Relaxed surfaces of Pr2Ni3Ge5 (Ibam)

Miller indices refer to the conventional cell with roughly a = 9.8 Å, b = 11.8 Å, c = 6.0 Å. A slab's termination, or an adsorbate's site, needn't be the most stable one. Unless it was free, the lattice is the bulk crystal's, which may come from another functional.

A (010) slab (20 Ge, 12 Ni and 8 Pr atoms), relaxed in r2SCAN:
40
Lattice="5.9788 0 0 0 9.7877 0 0 0 27.6523" pbc="T T F"
Ge 1.495 0 8.058
Ge 4.484 0 8.058
Pr 2.989 2.542 9.304
Pr 0 7.246 9.304
Ni 0 1.364 9.397
Ni 2.989 8.424 9.397
Ge 0 3.682 9.705
Ge 2.989 6.106 9.705
Ge 1.495 0 10.732
Ge 4.484 0 10.732
Ni 1.495 4.894 11.098
Ni 4.484 4.894 11.098
Ge 2.989 3.361 12.14
Ge 0 6.427 12.14
Ni 2.989 1.013 12.361
Pr 0 2.336 12.44
Pr 2.989 7.452 12.44
Ni 0 8.775 12.361
Ge 1.495 4.894 13.715
Ge 4.484 4.894 13.715
Ge 1.495 0 13.937
Ge 4.484 0 13.937
Pr 2.989 2.558 15.213
Pr 0 7.23 15.213
Ni 0 3.881 15.291
Ni 2.989 5.906 15.291
Ge 0 1.533 15.513
Ge 2.989 8.255 15.513
Ni 1.495 0 16.554
Ni 4.484 0 16.554
Ge 1.495 4.894 16.921
Ge 4.484 4.894 16.921
Ge 2.989 1.212 17.947
Ge 0 8.576 17.947
Pr 0 2.352 18.349
Ni 2.989 3.53 18.256
Ni 0 6.258 18.256
Pr 2.989 7.436 18.349
Ge 1.495 4.894 19.594
Ge 4.484 4.894 19.594

A (101) slab (30 Ge, 18 Ni and 12 Pr atoms), relaxed in r2SCAN:
60
Lattice="8.2297 0 0 -0.2377 8.2263 0 0 0 29.7522" pbc="T T F"
Ge 1.434 8.123 8.047
Ni 5.581 3.378 8.236
Ge 5.836 1.045 8.328
Ge 1.118 5.693 8.449
Pr 4.134 6.512 8.449
Ge 3.309 3.487 8.543
Pr 0.369 2.576 8.597
Ni 7.41 7.628 8.75
Ge 6.829 5.306 8.752
Ni 3.441 1.168 9.075
Ni 2.347 4.761 10.36
Ge 7.107 0.63 10.645
Ge 4.577 0.277 10.967
Ge 2.406 2.422 10.966
Pr 5.437 3.32 10.986
Ge 0.06 4.644 10.979
Ni 6.407 6.443 11.022
Pr 1.282 7.574 11.175
Ge 4.069 5.928 11.503
Ni 0.106 2.35 11.737
Ni 3.592 1.423 12.83
Ge 7.531 6.007 13.128
Pr 2.111 4.394 13.522
Ge 1.278 1.34 13.597
Ge 7.349 3.446 13.6
Ni 5.189 5.499 13.615
Ge 3.283 7.371 13.591
Pr 6.466 0.393 13.702
Ge 4.764 3.122 14.057
Ni 0.985 7.241 14.291
Ni 0.254 2.506 15.461
Ge 4.705 6.624 15.695
Pr 3.24 1.127 16.05
Ni 4.28 4.248 16.137
Ge 0.198 0.18 16.155
Ge 6.185 2.375 16.161
Pr 7.357 5.353 16.231
Ge 2.12 6.3 16.152
Ge 1.938 3.74 16.624
Ni 6.114 0.097 16.923
Ni 1.133 7.396 18.015
Ge 5.4 3.818 18.249
Pr -0.043 2.172 18.577
Ni 3.062 3.303 18.73
Ge 5.13 1.243 18.786
Ge 1.18 5.102 18.773
Pr 4.032 6.426 18.767
Ge 7.063 7.324 18.786
Ge 2.6 0.891 19.107
Ni 7.122 4.985 19.392
Ni 6.265 0.352 20.677
Ni 2.059 2.119 21.003
Ge 2.64 4.44 21
Ge 6.16 6.259 21.209
Pr 0.87 7.171 21.156
Pr 5.335 3.234 21.303
Ge 0.121 4.054 21.304
Ge 3.87 0.475 21.425
Ni 3.888 6.368 21.516
Ge 8.035 1.623 21.705

A (021) slab (50 Ge, 30 Ni and 20 Pr atoms), relaxed in r2SCAN:
100
Lattice="9.7877 0 0 0 16.8033 0 0 0 24.3277" pbc="T T F"
Ge 3.402 7.597 7.705
Ge 1.492 15.999 7.705
Ge 4.864 1.127 7.813
Ge 4.849 5.321 7.775
Ge 9.784 5.251 7.8
Ge 0.03 9.528 7.813
Ge 0.045 13.722 7.775
Ge 4.898 13.652 7.8
Pr 7.198 3.296 7.968
Pr 7.484 11.698 7.968
Ge 1.33 3.063 8.107
Ni 3.739 3.229 8.05
Ni 1.044 7.37 8.105
Pr 7.429 7.365 8.059
Ge 3.564 11.465 8.107
Ni 1.155 11.63 8.05
Ni 3.85 15.771 8.105
Pr 7.253 15.766 8.059
Ni 0.143 1.034 8.414
Ni 4.751 9.435 8.414
Ge 8.209 1.294 9.92
Pr 2.499 5.342 9.945
Ge 4.853 7.442 9.897
Ge 6.473 9.696 9.92
Pr 2.395 13.743 9.945
Ge 0.041 15.843 9.897
Ni 5.992 5.353 9.991
Ni 8.689 13.755 9.991
Ni 5.919 1.038 10.14
Pr 2.568 1.067 10.099
Ge 4.904 3.213 10.056
Ge 9.777 7.311 10.144
Ni 8.763 9.44 10.14
Pr 2.326 9.469 10.099
Ge 9.777 11.615 10.056
Ge 4.905 15.713 10.144
Ni 9.767 3.113 10.163
Ge 8.369 5.104 10.175
Ni 4.914 11.515 10.163
Ge 6.312 13.505 10.175
Ge 9.777 1.2 12.03
Ge 1.483 3.417 12.011
Ge 4.904 9.601 12.03
Ge 3.41 11.819 12.011
Pr 7.234 7.432 12.089
Ni 3.836 7.459 12.09
Pr 7.447 15.834 12.089
Ni 1.058 15.861 12.09
Ni 3.836 3.177 12.238
Pr 7.234 3.204 12.239
Ge 4.906 5.318 12.164
Ni 9.768 5.318 12.164
Ni 1.058 11.579 12.238
Pr 7.447 11.606 12.239
Ni 4.913 13.72 12.164
Ge 9.775 13.72 12.164
Ge 4.904 1.035 12.298
Ge 1.483 7.219 12.317
Ge 9.777 9.437 12.298
Ge 3.41 15.621 12.317
Pr 2.326 1.168 14.229
Ni 8.763 1.196 14.187
Ge 9.777 3.325 14.184
Ge 8.369 5.533 14.153
Ni 9.767 7.524 14.164
Pr 2.568 9.569 14.229
Ni 5.919 9.598 14.187
Ge 4.905 11.727 14.184
Ge 6.312 13.935 14.153
Ni 4.914 15.925 14.164
Ni 5.992 5.284 14.336
Ge 4.904 7.424 14.271
Ni 8.689 13.685 14.336
Ge 9.777 15.825 14.271
Ge 6.473 0.941 14.408
Ge 4.853 3.195 14.43
Pr 2.499 5.295 14.383
Ge 8.209 9.342 14.408
Ge 0.041 11.597 14.43
Pr 2.395 13.697 14.383
Ni 4.751 1.201 15.914
Ni 0.143 9.603 15.914
Ni 1.044 3.267 16.223
Ge 1.33 7.573 16.221
Ni 3.85 11.669 16.223
Ge 3.564 15.975 16.221
Pr 7.429 3.272 16.269
Ni 3.739 7.408 16.278
Pr 7.253 11.674 16.269
Ni 1.155 15.81 16.278
Pr 7.198 7.34 16.36
Pr 7.484 15.742 16.36
Ge 0.03 1.108 16.515
Ge 9.784 5.386 16.528
Ge 4.864 9.51 16.515
Ge 4.898 13.788 16.528
Ge 3.402 3.039 16.622
Ge 4.849 5.316 16.553
Ge 1.492 11.441 16.622
Ge 0.045 13.717 16.553

A (121) slab (30 Ge, 18 Ni and 12 Pr atoms), relaxed in r2SCAN:
60
Lattice="8.2297 0 0 -3.6486 10.8735 0 0 0 27.1558" pbc="T T F"
Pr 4.891 2.669 8.05
Pr -2.107 10.742 8.089
Ge -0.421 2.282 8.611
Ge 1.005 10.497 8.609
Ge -2.211 7.72 8.679
Ge 2.127 2.687 9.111
Ni 6.827 0.231 9.249
Ni 2.74 4.976 9.306
Ge 5.063 5.474 9.427
Ni -0.121 8.56 9.383
Ge 1.53 6.957 9.728
Ge 4.257 9.186 10.036
Ni 6.665 3.751 10.203
Ni 3.271 0.926 10.331
Ge 0.687 4.432 10.47
Ge 5.588 1.6 10.722
Ni 3.687 6.976 10.817
Ge -1.473 9.712 10.879
Pr 0.419 1.356 11.547
Pr -1.256 6.625 11.623
Pr 1.701 9.464 11.644
Pr 3.697 3.881 11.761
Ge 1.779 6.375 12.404
Ni 4.908 9.032 12.506
Ge 6.697 3.627 12.63
Ge 3.414 0.867 12.712
Ni 0.785 4.241 12.913
Ni 5.678 1.489 13.116
Ge 4.378 6.715 13.08
Ge -1.053 9.32 13.399
Ge 3.681 10.761 13.757
Ni 0.6 7.718 14.04
Ge 1.9 2.493 14.075
Ni 5.493 4.966 14.243
Ge 2.864 8.34 14.444
Ge -0.42 5.58 14.526
Ni 1.37 0.175 14.65
Ge 4.498 2.833 14.752
Pr 2.581 5.326 15.395
Pr -0.697 2.582 15.533
Pr 0.928 10.617 15.512
Pr -2.371 7.851 15.609
Ni 2.591 2.232 16.339
Ge 4.102 10.368 16.277
Ge 0.689 7.607 16.434
Ge 5.591 4.775 16.686
Ni 3.007 8.281 16.825
Ni -0.387 5.456 16.952
Ge 2.021 0.021 17.12
Ge 4.747 2.25 17.427
Ge 1.214 3.733 17.728
Ni 6.399 0.647 17.773
Ni 3.537 4.231 17.849
Ni -0.549 8.976 17.907
Ge 4.15 6.52 18.045
Ge 0.259 1.487 18.477
Ge -1.531 6.925 18.545
Ge 1.624 9.584 18.547
Pr 1.387 6.539 19.106
Pr 4.736 9.339 19.067
